Relaxed crystal structures

AuAlSe2 (P42/m), relaxed in HSEsol:
{"group": "P4_2/m", "cell": {"a": 6.041, "c": 6.246}, "sites": [["Au", "2c", 0, 0.5, 0], ["Al", "2e", 0, 0, 0.25], ["Se", "4j", 0.2443, 0.1831, 0]]}

AgInS2 (Pna21), relaxed in HSEsol:
{"group": "Pna2_1", "cell": {"a": 6.985, "b": 8.204, "c": 6.667}, "sites": [["Ag", "4a", 0.0884, 0.624, 0], ["In", "4a", 0.0775, 0.1259, -0.0038], ["S", "4a", 0.0725, 0.1221, 0.3653], ["S", "4a", 0.0889, 0.6282, 0.3789]]}
